Relaxed structures: P4/nmm BaHfN2(001) on R-3m RbLaSe2(10-14)

5 cells of BaHfN2(001) on 2 of RbLaSe2(10-14), with [2-10] along [1-210]; the film is strained by +2.1% and −3.6% in the plane and +1.2% along its normal. The learned potential PET-MAD placed the film on the substrate, for up to three pairs of terminations. DFT then relaxed up to 6 Å on each side of the interface, with the rest of the substrate held and the rest of the film rigid, and the same atoms of each slab alone.

The interface (30 Ba, 30 Hf, 12 La, 60 N, 12 Rb and 24 Se atoms), relaxed in r2SCAN+rVV10:
168
Lattice="8.8856 0 0 0 9.4079 0 0 0 56" pbc="T T F"
Se 0 1.649 6.755
Se 4.443 1.649 6.755
Rb 2.224 8.343 6.834
Rb 6.667 8.343 6.834
La 2.22 3.541 7.135
La 6.662 3.541 7.135
Se 4.439 5.635 7.142
Se 8.882 5.635 7.142
Se 2.219 3.689 10.039
Se 6.662 3.689 10.039
Rb 4.442 1.017 10.14
Rb 8.884 1.017 10.14
La 4.44 5.773 10.13
La 8.883 5.773 10.13
Se 2.215 7.802 10.328
Se 6.657 7.802 10.328
Se 0 5.765 13.17
Se 4.443 5.765 13.17
Rb 2.221 3.114 13.365
Rb 6.664 3.114 13.365
La 2.221 7.818 13.365
La 6.664 7.818 13.365
Se 0 0.463 13.56
Se 4.443 0.463 13.56
Se 2.221 7.863 16.395
Se 6.664 7.863 16.395
La 0 0.508 16.59
La 4.443 0.508 16.59
Rb 0 5.212 16.59
Rb 4.443 5.212 16.59
Se 2.221 2.561 16.785
Se 6.664 2.561 16.785
Se 0.015 0.527 19.588
Se 4.453 0.5 19.615
Rb 6.635 7.211 19.75
La 6.634 2.595 19.811
La 2.283 2.59 19.873
Rb 2.281 7.211 19.862
Se 0.018 4.619 20.01
Se 4.457 4.553 20.094
Rb 4.508 9.135 22.841
Rb 8.87 9.351 22.773
Se 6.755 2.497 22.874
La 8.857 4.757 22.934
Se 2.219 2.521 23.018
Se 6.635 6.611 23.096
Se 2.221 6.53 23.361
La 4.538 4.348 23.698
Ba 0.368 8.13 26.004
Ba 3.601 0.936 26.079
Ba 7.411 2.487 26.084
N 4.684 3.917 26.083
Ba 1.904 4.56 26.243
Ba 5.639 6.854 26.156
N 8.37 5.583 26.433
N 6.521 9.379 26.448
N 1.111 1.839 26.538
N 2.981 7.794 26.543
Hf 4.735 3.814 28.215
Hf 6.501 0.004 28.404
Hf 8.263 5.611 28.395
Hf 1.145 1.855 28.477
Hf 2.955 7.583 28.464
N 5.604 1.936 28.9
N 3.851 5.646 28.964
N 7.375 7.501 29.027
N 2.987 2.874 29.075
N 0.278 3.762 29.12
N 6.46 4.691 29.136
N 2.063 0.028 29.192
N 1.163 6.579 29.193
N 8.242 0.936 29.272
N 4.74 8.498 29.279
Hf 3.856 0.985 29.839
Hf 7.359 2.832 29.838
Hf 2.075 4.716 29.834
Hf 5.609 6.586 29.839
Hf 0.264 8.457 29.856
N 3.833 0.953 31.819
N 7.388 2.834 31.819
N 2.056 4.716 31.819
N 5.61 6.597 31.819
N 0.279 8.479 31.819
Ba 6.499 0.012 32.057
Ba 1.167 1.894 32.057
Ba 4.722 3.776 32.057
Ba 8.276 5.657 32.057
Ba 2.945 7.539 32.057
Ba 3.833 0.954 34.607
Ba 7.388 2.835 34.607
Ba 2.056 4.717 34.607
Ba 5.611 6.599 34.607
Ba 0.279 8.48 34.607
N 6.499 0.013 34.846
N 1.167 1.894 34.846
N 4.721 3.776 34.846
N 8.276 5.657 34.846
N 2.944 7.539 34.846
Hf 6.498 0.012 36.832
Hf 1.167 1.893 36.832
Hf 4.721 3.775 36.832
Hf 8.275 5.657 36.832
Hf 2.944 7.538 36.832
N 2.055 0.011 37.488
N 5.609 1.892 37.488
N 0.278 3.774 37.488
N 3.832 5.655 37.488
N 7.387 7.537 37.488
N 8.275 0.953 37.635
N 2.943 2.834 37.635
N 6.498 4.716 37.635
N 1.166 6.597 37.635
N 4.721 8.479 37.635
Hf 3.833 0.953 38.291
Hf 7.387 2.835 38.291
Hf 2.055 4.716 38.291
Hf 5.61 6.598 38.291
Hf 0.278 8.48 38.291
N 3.833 0.953 40.277
N 7.388 2.834 40.277
N 2.056 4.716 40.277
N 5.61 6.597 40.277
N 0.279 8.479 40.277
Ba 6.499 0.012 40.515
Ba 1.167 1.894 40.515
Ba 4.722 3.776 40.515
Ba 8.276 5.657 40.515
Ba 2.945 7.539 40.515
Ba 3.833 0.954 43.064
Ba 7.388 2.835 43.064
Ba 2.056 4.717 43.064
Ba 5.611 6.599 43.064
Ba 0.279 8.48 43.064
N 6.499 0.013 43.304
N 1.167 1.894 43.304
N 4.721 3.776 43.304
N 8.276 5.657 43.304
N 2.944 7.539 43.304
Hf 6.499 0.011 45.286
Hf 1.167 1.892 45.286
Hf 4.722 3.774 45.286
Hf 8.276 5.655 45.286
Hf 2.945 7.537 45.286
N 2.055 0.009 45.923
N 5.61 1.891 45.923
N 0.278 3.772 45.923
N 3.833 5.654 45.923
N 7.387 7.536 45.923
N 8.276 0.949 46.092
N 2.944 2.83 46.092
N 6.499 4.712 46.092
N 1.167 6.593 46.092
N 4.721 8.475 46.092
Hf 3.833 0.95 46.743
Hf 7.387 2.832 46.743
Hf 2.055 4.713 46.743
Hf 5.61 6.595 46.743
Hf 0.278 8.476 46.743
N 3.834 0.947 48.711
N 7.388 2.828 48.711
N 2.057 4.71 48.711
N 5.611 6.591 48.711
N 0.28 8.473 48.711
Ba 6.504 0.01 49.079
Ba 1.173 1.891 49.079
Ba 4.727 3.773 49.079
Ba 8.281 5.654 49.079
Ba 2.95 7.536 49.079

The strained slab of P4/nmm BaHfN2(001) alone (30 Ba, 30 Hf and 60 N atoms), relaxed in r2SCAN+rVV10:
120
Lattice="8.8856 0 0 0 9.4079 0 0 0 38.4" pbc="T T F"
Ba 3.846 0.89 7.76
Ba 7.402 2.775 7.761
Ba 2.072 4.654 7.76
Ba 5.626 6.537 7.761
Ba 0.293 8.417 7.762
N 1.191 1.843 8.071
N 4.744 3.725 8.071
N 8.298 5.606 8.071
N 2.967 7.488 8.071
N 6.522 9.368 8.071
Hf 1.187 1.839 10.039
Hf 4.741 3.72 10.039
Hf 8.295 5.601 10.039
Hf 2.964 7.483 10.039
Hf 6.518 9.365 10.039
N 5.629 1.838 10.69
N 0.298 3.719 10.69
N 3.852 5.601 10.691
N 7.406 7.482 10.69
N 2.075 9.364 10.69
N 8.295 0.896 10.847
N 2.963 2.778 10.848
N 6.518 4.66 10.848
N 1.186 6.541 10.848
N 4.74 8.423 10.848
Hf 3.852 0.896 11.494
Hf 7.406 2.777 11.494
Hf 2.074 4.659 11.494
Hf 5.629 6.541 11.494
Hf 0.297 8.422 11.494
N 3.85 0.894 13.472
N 7.404 2.775 13.472
N 2.073 4.657 13.472
N 5.627 6.539 13.472
N 0.296 8.42 13.472
Ba 1.185 1.835 13.71
Ba 4.739 3.717 13.71
Ba 8.293 5.598 13.71
Ba 2.962 7.48 13.71
Ba 6.516 9.362 13.71
Ba 3.85 0.895 16.26
Ba 7.405 2.777 16.26
Ba 2.073 4.658 16.26
Ba 5.627 6.54 16.26
Ba 0.296 8.421 16.26
N 1.184 1.835 16.499
N 4.739 3.717 16.499
N 8.293 5.598 16.499
N 2.961 7.48 16.499
N 6.516 9.362 16.499
Hf 1.184 1.835 18.484
Hf 4.738 3.716 18.484
Hf 8.292 5.598 18.484
Hf 2.961 7.479 18.484
Hf 6.515 9.361 18.484
N 5.626 1.833 19.14
N 0.295 3.715 19.14
N 3.849 5.597 19.14
N 7.404 7.478 19.14
N 2.072 9.36 19.14
N 8.292 0.894 19.288
N 2.96 2.775 19.288
N 6.515 4.657 19.288
N 1.183 6.538 19.288
N 4.738 8.42 19.288
Hf 3.849 0.894 19.944
Hf 7.404 2.776 19.944
Hf 2.072 4.658 19.944
Hf 5.627 6.539 19.944
Hf 0.295 8.421 19.944
N 3.85 0.894 21.929
N 7.404 2.775 21.929
N 2.073 4.657 21.929
N 5.627 6.539 21.929
N 0.296 8.42 21.929
Ba 1.185 1.835 22.167
Ba 4.739 3.717 22.167
Ba 8.293 5.598 22.167
Ba 2.962 7.48 22.167
Ba 6.516 9.362 22.167
Ba 3.85 0.895 24.717
Ba 7.405 2.777 24.717
Ba 2.073 4.658 24.717
Ba 5.627 6.54 24.717
Ba 0.296 8.421 24.717
N 1.184 1.835 24.956
N 4.739 3.717 24.956
N 8.293 5.598 24.956
N 2.961 7.48 24.956
N 6.516 9.362 24.956
Hf 1.184 1.833 26.938
Hf 4.739 3.715 26.938
Hf 8.293 5.596 26.938
Hf 2.962 7.478 26.938
Hf 6.516 9.36 26.938
N 5.627 1.832 27.575
N 0.295 3.714 27.575
N 3.85 5.595 27.575
N 7.404 7.477 27.575
N 2.072 9.358 27.575
N 8.293 0.89 27.744
N 2.961 2.772 27.744
N 6.516 4.653 27.744
N 1.184 6.535 27.744
N 4.739 8.416 27.744
Hf 3.849 0.891 28.396
Hf 7.404 2.773 28.396
Hf 2.072 4.654 28.396
Hf 5.627 6.536 28.396
Hf 0.295 8.418 28.396
N 3.851 0.888 30.363
N 7.405 2.769 30.363
N 2.074 4.651 30.363
N 5.628 6.533 30.363
N 0.297 8.414 30.363
Ba 1.19 1.832 30.732
Ba 4.744 3.714 30.732
Ba 8.298 5.596 30.732
Ba 2.967 7.477 30.732
Ba 6.521 9.359 30.732
